Relaxed surfaces of HgCd3Te4 (I-42m)

Miller indices refer to the conventional cell with roughly a = 6.6 Å, c = 13.2 Å. A slab's termination, or an adsorbate's site, needn't be the most stable one. Unless it was free, the lattice is the bulk crystal's, which may come from another functional.

A (103) slab (18 Cd, 6 Hg and 24 Te atoms), relaxed in r2SCAN+rVV10 with the first 18 atoms held:
48
Lattice="12.1959 0 0 3.4838 12.5625 0 0 0 25.2299" pbc="T T F"
Te 11.321 1.93 10.807
Te 13.063 8.211 10.807
Hg 1.745 2.898 11.26
Hg 3.486 9.18 11.26
Te 3.491 0.719 11.713
Te 5.233 7 11.713
Cd 6.101 1.69 12.164
Cd 7.843 7.972 12.164
Te 9.587 5.801 12.611
Te 11.329 12.082 12.611
Cd 10.457 0.482 13.068
Cd 12.199 6.764 13.068
Te 1.745 4.593 13.526
Te 3.487 10.874 13.526
Cd 4.359 5.556 13.973
Cd 6.101 11.837 13.973
Te 6.095 3.379 14.423
Te 7.837 9.66 14.423
Te 4.027 0.764 7.02
Hg 6.489 0.309 7.804
Te 12.237 11.416 7.889
Te 10.474 5.296 7.961
Te 2.587 4.044 8.795
Hg 9.416 7.547 8.801
Te 4.276 10.365 8.822
Cd 12.912 5.975 9.197
Cd 6.509 11.994 9.182
Cd 14.545 12.288 9.158
Te 6.956 2.928 9.759
Cd 4.934 4.8 10.017
Te 8.529 9.712 10.018
Cd 11.294 10.415 10.341
Cd 9.437 4.039 10.356
Hg 8.726 4.359 14.923
Hg 10.518 10.721 14.958
Cd 1.007 2.52 15.235
Te 12.47 8.599 15.207
Te 10.431 2.137 15.381
Cd 5.2 1.35 16.089
Cd 6.787 7.68 16.082
Cd 3.118 9.581 16.076
Te 4.176 6.999 16.381
Te 2.564 0.656 16.457
Cd 10.556 7.287 16.455
Cd 13.107 12.534 17.114
Te 8.527 5.868 17.356
Te 10.369 12.121 17.356
Te 15.065 11.138 18.267

A (103) slab (18 Cd, 6 Hg and 24 Te atoms), relaxed in r2SCAN+rVV10 with the first 18 atoms held:
48
Lattice="12.1959 0 0 3.4838 12.5625 0 0 0 25.2299" pbc="T T F"
Hg 6.97 1.449 10.807
Hg 8.712 7.73 10.807
Te 10.459 5.551 11.26
Te 12.201 11.832 11.26
Cd 11.326 0.241 11.711
Cd 13.068 6.522 11.711
Te 2.617 4.352 12.157
Te 4.359 10.633 12.157
Cd 5.228 5.314 12.615
Cd 6.97 11.596 12.615
Te 6.971 3.144 13.073
Te 8.713 9.425 13.073
Cd 9.584 4.106 13.519
Cd 11.326 10.388 13.519
Te 11.321 1.93 13.97
Te 13.063 8.211 13.97
Hg 1.745 2.898 14.423
Hg 3.486 9.18 14.423
Te 3.327 4.143 7.337
Te 5.251 10.077 7.563
Te 7.639 2.558 8.263
Te 9.59 8.909 8.381
Hg 4.193 12.334 8.373
Cd 5.693 4.558 8.537
Cd 7.68 10.825 8.789
Te 13.891 7.68 9.276
Cd 9.789 3.596 9.458
Te 12.175 1.986 9.627
Cd 11.977 9.607 9.596
Cd 2.765 2.968 9.69
Cd 4.16 8.785 9.947
Te 6.099 6.711 10.33
Te 4.267 0.532 10.366
Te 3.553 0.686 14.895
Te 5.219 6.98 14.885
Cd 7.948 7.733 15.272
Cd 6.075 2.044 15.539
Cd 12.144 6.16 15.634
Te 11.472 12.336 15.604
Cd 14.326 12.498 15.782
Te 9.496 5.525 15.941
Cd 6.064 11.231 16.511
Cd 4.325 4.934 16.655
Te 1.624 4.344 16.837
Hg 9.78 10.762 16.888
Te 3.446 10.493 16.985
Te 7.745 9.338 17.722
Te 6.198 3.412 17.845

A (110) slab (15 Cd, 5 Hg and 20 Te atoms), relaxed in r2SCAN+rVV10 with the first 16 atoms held:
40
Lattice="7.9853 0 0 -2.6645 7.5276 0 0 0 35.1265" pbc="T T F"
Cd 3.993 0 14.104
Te 6.651 0.943 14.109
Cd -1.332 3.764 14.104
Te 1.326 4.707 14.098
Cd 0 0 16.408
Te 2.662 0.934 16.408
Hg 2.66 3.764 16.408
Te 5.328 4.707 16.408
Cd 3.993 0 18.713
Te 6.651 0.943 18.707
Cd -1.332 3.764 18.713
Te 1.326 4.707 18.718
Hg 0 0 21.017
Te 2.668 0.943 21.017
Cd 2.66 3.764 21.017
Te 5.322 4.698 21.017
Te 2.778 0.851 6.963
Te 5.446 4.625 6.963
Hg 3.069 3.475 7.804
Cd -2.27 7.249 7.811
Cd 3.971 0.015 9.354
Cd 6.631 3.78 9.354
Te 6.634 0.955 9.559
Te 1.315 4.715 9.562
Te 2.704 0.92 11.757
Cd 2.687 3.745 11.839
Te 5.355 4.672 11.757
Hg -2.624 7.499 11.852
Cd -1.308 3.745 23.285
Cd 1.353 7.511 23.285
Te 6.685 0.919 23.368
Te 1.357 4.685 23.355
Te 2.655 0.955 25.57
Te 5.306 4.706 25.57
Cd 7.975 0.007 25.757
Hg 2.596 3.81 25.796
Cd -0.934 3.48 27.33
Cd 1.728 7.247 27.33
Te 6.784 0.849 28.151
Te 1.443 4.624 28.197

A (102) slab (24 Cd, 8 Hg and 32 Te atoms), relaxed in r2SCAN+rVV10 with the first 16 atoms held:
64
Lattice="6.5183 0 0 0 18.44 0 0 0 30.5263" pbc="T T F"
Hg 3.259 2.308 14.111
Te 4.893 4.618 14.111
Cd 3.259 6.918 14.111
Te 4.885 9.222 14.105
Cd 3.259 11.528 14.111
Te 4.885 13.833 14.116
Cd 3.259 16.138 14.111
Te 4.893 18.437 14.11
Cd 0 0.004 16.416
Te 1.626 2.309 16.421
Cd 0 4.614 16.416
Te 1.633 6.913 16.415
Hg 0 9.224 16.416
Te 1.633 11.534 16.416
Cd 0 13.834 16.416
Te 1.626 16.138 16.41
Te 1.76 6.915 6.925
Te 1.791 2.317 6.969
Te 1.79 11.529 6.973
Te 1.781 16.127 6.972
Hg 0.517 0.004 7.81
Cd 0.48 4.61 7.802
Cd 0.488 9.227 7.795
Cd 0.492 13.826 7.82
Hg 3.165 6.918 9.328
Cd 3.251 2.316 9.358
Cd 3.249 11.52 9.361
Cd 3.241 16.137 9.361
Te 4.878 0.004 9.562
Te 4.873 4.629 9.567
Te 4.874 9.206 9.558
Te 4.874 13.83 9.574
Cd 0.036 0.009 11.844
Te 1.675 2.308 11.754
Cd 0.039 4.608 11.846
Te 1.667 6.918 11.774
Cd 0.031 9.222 11.841
Te 1.682 11.513 11.762
Te 1.68 16.151 11.764
Hg 0.064 13.832 11.864
Cd 3.29 2.31 18.685
Cd 3.298 6.923 18.68
Cd 3.295 11.523 18.683
Hg 3.324 16.139 18.662
Te 4.942 0.018 18.764
Te 4.926 4.613 18.752
Te 4.934 9.223 18.772
Te 4.94 13.82 18.763
Te 1.615 2.325 20.968
Te 1.614 6.902 20.959
Te 1.619 11.527 20.965
Te 1.615 16.141 20.953
Cd 6.508 0.011 21.166
Hg 6.425 4.613 21.198
Cd 6.51 9.216 21.168
Cd 6.5 13.835 21.165
Cd 3.748 2.304 22.732
Cd 3.739 6.921 22.724
Hg 3.776 11.527 22.716
Cd 3.751 16.146 22.706
Te 5.049 0.003 23.554
Te 5.019 4.616 23.601
Te 5.05 9.214 23.557
Te 5.04 13.844 23.554
